Relaxed structures: I4/mcm Ta5Si3(110) on R-3m RbLaSe2(10-11)

4 cells of Ta5Si3(110) on 4 of RbLaSe2(10-11), with [001] along [2-31-1]; the film is strained by +4.2% and −4.5% in the plane and +0.4% along its normal. The learned potential PET-MAD placed the film on the substrate, for up to three pairs of terminations. DFT then relaxed up to 6 Å on each side of the interface, with the rest of the substrate held and the rest of the film rigid, and the same atoms of each slab alone.

The interface (20 La, 20 Rb, 40 Se, 48 Si and 80 Ta atoms), relaxed in r2SCAN+rVV10:
208
Lattice="-6.6642 -7.9898 0 11.107 -7.9898 0 0 0 46.08" pbc="T T F"
Rb -0.035 -10.835 6.653
Rb -2.257 -2.845 6.653
Se -2.178 -8.46 7.543
Se 6.708 -8.46 7.543
Se 2.178 -8.526 7.579
Se -0.044 -0.536 7.579
La -4.462 -7.043 8.658
La 4.424 -7.043 8.658
La 0.017 -6.945 8.702
La 8.903 -6.945 8.702
Se -2.25 -5.034 9.503
Se 6.635 -5.034 9.503
Se 4.471 -13.087 9.551
Se 2.25 -5.097 9.551
Rb -2.266 -10.537 10.345
Rb 6.62 -10.537 10.345
Rb 2.268 -10.557 10.362
Rb 0.047 -2.567 10.362
Se -4.434 -8.017 11.399
Se -0.008 -8.017 11.403
Se 4.452 -8.017 11.399
Se 8.877 -8.017 11.403
La 4.443 -14.146 12.335
La -2.221 -6.156 12.335
La 2.221 -6.157 12.335
La 6.664 -6.157 12.335
Se 2.221 -12.347 13.342
Se 6.664 -12.347 13.342
Se 0 -4.357 13.342
Se 4.443 -4.357 13.342
Rb 0 -9.843 14.234
Rb 4.443 -9.843 14.234
Rb 8.886 -9.843 14.234
Rb 2.221 -1.853 14.234
Se 4.443 -15.328 15.126
Se -2.221 -7.338 15.126
Se 2.221 -7.338 15.126
Se 6.664 -7.338 15.126
La 2.221 -13.529 16.133
La -4.443 -5.539 16.133
La 0 -5.539 16.133
La 4.443 -5.539 16.133
Se 0 -11.729 17.14
Se 4.443 -11.729 17.14
Se -2.221 -3.739 17.14
Se 2.221 -3.74 17.14
Rb -2.221 -9.225 18.032
Rb 2.221 -9.225 18.032
Rb 6.664 -9.225 18.032
Rb 0 -1.235 18.032
Se -4.443 -6.721 18.924
Se 0 -6.721 18.924
Se 4.443 -6.721 18.924
Se 8.886 -6.721 18.924
La -2.162 -4.925 19.94
La 6.644 -4.928 19.891
La 4.476 -12.902 19.966
La 2.191 -4.933 19.977
Se 0.018 -3.153 20.703
Se 2.26 -11.176 21.04
Se 6.69 -11.193 21.101
Se 4.425 -3.192 21.128
Rb 8.956 -8.763 21.457
Rb 0.083 -8.674 21.536
Rb -4.726 -8.66 21.688
Rb 4.469 -8.808 22.426
Se -2.132 -6.349 22.615
Se 6.842 -6.261 22.585
Se 2.196 -6.333 22.68
Se 4.447 -14.011 22.811
La 4.528 -4.814 23.734
La 6.951 -12.542 23.831
La 2.129 -12.416 23.764
Se -1.287 -2.929 24.007
Se 0.069 -10.4 24.258
Rb -2.855 -8.886 24.47
Rb 8.687 -7.984 24.639
La 0.06 -5.468 24.609
Se 6.105 -9.983 25.282
Se 2.334 -3.628 25.289
Si 4.263 -6.797 26.339
Si 0.921 -10.787 26.437
Si 2.554 -8.671 26.425
Si -4.562 -6.732 26.43
Si 6.063 -4.843 26.437
Si -1.22 -2.744 26.35
Si -2.802 -4.783 26.499
Si 0.463 -0.733 26.459
Ta 5.018 -9 27.444
Ta 3.6 -4.553 27.427
Ta 7.46 -10.547 27.489
Ta 1.189 -2.97 27.532
Ta 4.105 -14.538 27.558
Ta 1.774 -12.941 27.567
Si 4.453 -11.884 27.623
Ta 0.199 -8.546 27.577
Ta -2.128 -6.96 27.592
Si -2.451 -9.635 27.681
Si 8.054 -7.635 27.701
Si 0.614 -5.866 27.661
Ta 6.609 -13.128 28.518
Ta -0.617 -11.222 28.525
Ta 2.595 -10.317 28.489
Ta 9.93 -9.193 28.51
Ta -4.598 -8.355 28.508
Ta 2.727 -7.122 28.538
Ta 5.891 -6.434 28.482
Ta -1.249 -4.289 28.527
Ta 5.456 -10.774 29.925
Si 4.448 -8.396 29.943
Si 4.202 -5.133 29.93
Si 4.752 -15.136 29.979
Ta 3.762 -12.731 30.021
Si 1.156 -12.359 29.998
Si 8.075 -11.12 29.967
Si 0.855 -9.133 29.992
Ta -1.758 -8.75 30.036
Ta 7.077 -8.724 29.96
Ta 8.807 -6.776 30.034
Ta -0.135 -6.727 30.016
Si -2.74 -6.337 29.994
Ta 1.582 -4.77 29.964
Ta 3.217 -2.736 29.955
Si 0.601 -2.359 29.987
Ta 6.589 -13.162 31.441
Ta -0.613 -11.16 31.445
Ta 2.623 -10.322 31.437
Ta 9.931 -9.17 31.436
Ta -4.584 -8.312 31.442
Ta 2.721 -7.166 31.428
Ta 5.956 -6.315 31.421
Ta -1.263 -4.317 31.435
Si 4.611 -11.74 32.303
Si -2.608 -9.742 32.303
Si 7.943 -7.745 32.303
Si 0.724 -5.747 32.303
Ta 4.115 -14.509 32.472
Ta 1.779 -12.966 32.472
Ta 7.447 -10.514 32.472
Ta 5.111 -8.971 32.472
Ta 0.228 -8.516 32.472
Ta -2.108 -6.974 32.472
Ta 3.56 -4.522 32.472
Ta 1.224 -2.979 32.472
Si 1.004 -10.741 33.499
Si 2.671 -8.743 33.519
Si -4.548 -6.746 33.519
Si 4.337 -6.747 33.499
Si -2.883 -4.749 33.499
Si 6.003 -4.748 33.519
Si -1.216 -2.751 33.519
Si 0.449 -0.754 33.499
Ta 5.782 -12.511 34.545
Ta 3.444 -10.969 34.544
Ta -1.438 -10.513 34.545
Ta -3.776 -8.971 34.544
Ta 9.114 -8.516 34.545
Ta 6.776 -6.974 34.544
Ta 1.894 -6.519 34.545
Ta -0.443 -4.976 34.544
Si 2.943 -13.74 34.719
Si 6.275 -9.745 34.719
Si -0.945 -7.748 34.719
Si 2.387 -3.753 34.719
Ta 4.94 -15.16 35.585
Ta 0.956 -12.311 35.591
Ta 8.272 -11.165 35.585
Ta 1.052 -9.168 35.585
Ta 4.289 -8.316 35.591
Ta -2.931 -6.319 35.591
Ta 4.385 -5.173 35.585
Ta 0.401 -2.324 35.591
Si 6.377 -13.149 37.008
Si -0.842 -11.151 37.008
Si 2.845 -10.336 37.005
Si 9.71 -9.154 37.008
Si -4.374 -8.338 37.005
Si 2.49 -7.156 37.008
Si 6.178 -6.341 37.005
Si -1.042 -4.343 37.005
Ta 3.795 -12.764 37.051
Ta 5.431 -10.72 37.053
Ta 7.127 -8.769 37.051
Ta -1.789 -8.722 37.053
Ta -0.093 -6.772 37.051
Ta 8.763 -6.725 37.053
Ta 1.544 -4.727 37.053
Ta 3.239 -2.777 37.051
Ta 4.928 -15.227 38.478
Ta 0.959 -12.268 38.48
Ta 8.26 -11.232 38.478
Ta 1.04 -9.235 38.478
Ta 4.291 -8.273 38.48
Ta -2.928 -6.275 38.48
Ta 4.373 -5.24 38.478
Ta 0.404 -2.281 38.48
Ta 5.711 -12.602 39.375
Ta 3.502 -10.899 39.374
Ta -1.508 -10.604 39.375
Ta -3.717 -8.902 39.374
Ta 9.043 -8.607 39.375
Ta 6.835 -6.904 39.374
Ta 1.824 -6.609 39.375
Ta -0.385 -4.907 39.374
Si 2.951 -13.741 39.466
Si 6.284 -9.746 39.466
Si -0.936 -7.749 39.466
Si 2.396 -3.754 39.466

The strained slab of I4/mcm Ta5Si3(110) alone (48 Si and 80 Ta atoms), relaxed in r2SCAN+rVV10:
128
Lattice="-6.6642 -7.9898 0 11.107 -7.9898 0 0 0 26.88" pbc="T T F"
Si 1.026 -10.742 6.923
Si 2.69 -8.747 6.939
Si -4.529 -6.749 6.939
Si 4.358 -6.747 6.923
Si 6.022 -4.752 6.939
Si -2.862 -4.75 6.923
Si -1.197 -2.754 6.939
Si 0.47 -0.755 6.923
Ta 4.158 -14.528 8.036
Ta 1.777 -12.95 8.035
Ta 7.491 -10.533 8.036
Ta 5.109 -8.955 8.035
Ta 0.271 -8.536 8.036
Ta -2.11 -6.958 8.035
Ta 3.603 -4.541 8.036
Ta 1.222 -2.963 8.035
Si 4.632 -11.742 8.058
Si -2.588 -9.745 8.058
Si 7.964 -7.747 8.058
Si 0.745 -5.75 8.058
Ta 6.632 -13.135 9.005
Ta -0.588 -11.138 9.005
Ta 2.636 -10.347 9.008
Ta 9.964 -9.14 9.005
Ta -4.584 -8.349 9.008
Ta 2.744 -7.143 9.005
Ta 5.968 -6.352 9.008
Ta -1.252 -4.354 9.008
Si 4.771 -15.124 10.462
Ta 3.78 -12.72 10.467
Si 1.162 -12.355 10.461
Si 8.103 -11.13 10.462
Ta 5.486 -10.765 10.467
Si 0.883 -9.132 10.462
Ta -1.734 -8.767 10.467
Ta 7.112 -8.725 10.467
Si 4.494 -8.36 10.461
Ta 8.818 -6.77 10.467
Ta -0.108 -6.727 10.467
Si -2.725 -6.362 10.461
Si 4.215 -5.137 10.462
Ta 1.599 -4.772 10.467
Ta 3.224 -2.732 10.467
Si 0.607 -2.367 10.461
Ta 6.622 -13.165 11.928
Ta -0.597 -11.168 11.928
Ta 2.645 -10.318 11.926
Ta 9.954 -9.17 11.928
Ta -4.575 -8.321 11.926
Ta 2.735 -7.173 11.928
Ta 5.977 -6.324 11.926
Ta -1.242 -4.326 11.926
Si 4.632 -11.742 12.789
Si -2.588 -9.745 12.789
Si 7.964 -7.747 12.789
Si 0.744 -5.75 12.789
Ta 4.136 -14.511 12.958
Ta 1.799 -12.969 12.957
Ta 7.468 -10.517 12.958
Ta 5.132 -8.974 12.957
Ta 0.248 -8.519 12.958
Ta -2.088 -6.976 12.957
Ta 3.58 -4.524 12.958
Ta 1.244 -2.982 12.957
Si 1.025 -10.744 13.985
Si 2.692 -8.746 14.005
Si -4.528 -6.748 14.005
Si 4.357 -6.749 13.985
Si -2.863 -4.752 13.985
Si 6.024 -4.751 14.005
Si -1.196 -2.754 14.005
Si 0.47 -0.757 13.985
Ta 5.802 -12.514 15.031
Ta 3.464 -10.971 15.03
Ta -1.417 -10.516 15.031
Ta -3.755 -8.974 15.03
Ta 9.134 -8.519 15.031
Ta 6.797 -6.977 15.03
Ta 1.915 -6.521 15.031
Ta -0.423 -4.979 15.03
Si 2.963 -13.743 15.205
Si 6.295 -9.748 15.205
Si -0.924 -7.75 15.205
Si 2.408 -3.756 15.205
Ta 4.96 -15.163 16.071
Ta 0.977 -12.314 16.077
Ta 8.293 -11.168 16.071
Ta 1.073 -9.17 16.071
Ta 4.309 -8.319 16.077
Ta -2.911 -6.321 16.077
Ta 4.405 -5.176 16.071
Ta 0.422 -2.327 16.077
Si 6.398 -13.151 17.493
Ta 3.815 -12.767 17.537
Si -0.822 -11.154 17.493
Ta 5.451 -10.722 17.539
Si 2.866 -10.338 17.491
Si 9.73 -9.156 17.493
Ta 7.147 -8.772 17.537
Ta -1.768 -8.725 17.539
Si -4.354 -8.341 17.491
Si 2.51 -7.159 17.493
Ta -0.072 -6.774 17.537
Ta 8.784 -6.728 17.539
Si 6.198 -6.344 17.491
Ta 1.564 -4.73 17.539
Si -1.021 -4.346 17.491
Ta 3.26 -2.78 17.537
Ta 4.948 -15.23 18.964
Ta 0.98 -12.27 18.966
Ta 8.281 -11.235 18.964
Ta 1.061 -9.237 18.964
Ta 4.312 -8.276 18.966
Ta -2.908 -6.278 18.966
Ta 4.393 -5.242 18.964
Ta 0.425 -2.283 18.966
Ta 5.732 -12.604 19.861
Ta 3.523 -10.902 19.86
Ta -1.488 -10.607 19.861
Ta -3.697 -8.904 19.86
Ta 9.064 -8.609 19.861
Ta 6.855 -6.907 19.86
Ta 1.844 -6.612 19.861
Ta -0.364 -4.91 19.86
Si 2.972 -13.744 19.952
Si 6.304 -9.749 19.952
Si -0.916 -7.752 19.952
Si 2.417 -3.757 19.952
